Relaxed structures: Im-3m Fe(110) on F-43m BeTe(110)

4 cells of Fe(110) on 1 of BeTe(110), with [1-10] along [1-10]; the film is strained by −1.1% and −1.1% in the plane and +1.2% along its normal. The learned potential PET-MAD placed the film on the substrate, for up to three pairs of terminations. DFT then relaxed up to 6 Å on each side of the interface, with the rest of the substrate held and the rest of the film rigid, and the same atoms of each slab alone.

The interface (Be10Fe24Te10), relaxed in r2SCAN+rVV10:
44
Lattice="3.9915 0 0 0 5.6448 0 0 0 44.8" pbc="T T F"
Te 0.005 1.301 7.205
Be 2.001 2.413 7.846
Be 0.002 0.013 9.287
Te 1.998 4.237 9.369
Te 0.002 1.399 11.334
Be 1.998 2.812 11.36
Be 0 0 13.33
Te 1.996 4.234 13.33
Te 0 1.411 15.326
Be 1.996 2.822 15.326
Be 0 0 17.322
Te 1.996 4.234 17.322
Te 0 1.411 19.317
Be 1.996 2.822 19.317
Be 3.99 0 21.327
Te 1.995 4.236 21.295
Be 1.993 2.759 23.21
Te 3.989 1.398 23.344
Te 1.991 4.192 25.206
Be 3.986 0.202 25.494
Fe 1.99 0.154 27.338
Fe 3.985 4.287 27.318
Fe 3.984 1.498 27.418
Fe 1.99 2.839 27.402
Fe 3.985 0.069 29.408
Fe 1.989 1.49 29.422
Fe 3.985 2.914 29.405
Fe 1.989 4.32 29.406
Fe 1.989 0.081 31.453
Fe 3.985 1.491 31.454
Fe 1.989 2.903 31.453
Fe 3.985 4.316 31.452
Fe 3.985 0.081 33.497
Fe 1.989 1.492 33.497
Fe 3.985 2.903 33.497
Fe 1.989 4.314 33.497
Fe 1.989 0.081 35.541
Fe 3.985 1.492 35.541
Fe 1.989 2.903 35.541
Fe 3.985 4.314 35.541
Fe 3.985 0.081 37.585
Fe 1.989 1.492 37.585
Fe 3.985 2.903 37.585
Fe 1.989 4.314 37.585

The strained slab of Im-3m Fe(110) alone (Fe24), relaxed in r2SCAN+rVV10:
24
Lattice="3.9915 0 0 0 5.6448 0 0 0 24" pbc="T T F"
Fe 1.989 0.076 6.902
Fe 3.985 1.487 6.902
Fe 1.989 2.898 6.902
Fe 3.985 4.31 6.902
Fe 3.985 0.076 8.927
Fe 1.989 1.487 8.927
Fe 3.985 2.898 8.927
Fe 1.989 4.31 8.927
Fe 1.989 0.076 10.971
Fe 3.985 1.487 10.971
Fe 1.989 2.898 10.971
Fe 3.985 4.31 10.971
Fe 3.985 0.076 13.022
Fe 1.989 1.487 13.022
Fe 3.985 2.898 13.022
Fe 1.989 4.31 13.022
Fe 1.989 0.076 15.066
Fe 3.985 1.487 15.066
Fe 1.989 2.898 15.066
Fe 3.985 4.31 15.066
Fe 3.985 0.076 17.11
Fe 1.989 1.487 17.11
Fe 3.985 2.898 17.11
Fe 1.989 4.31 17.11
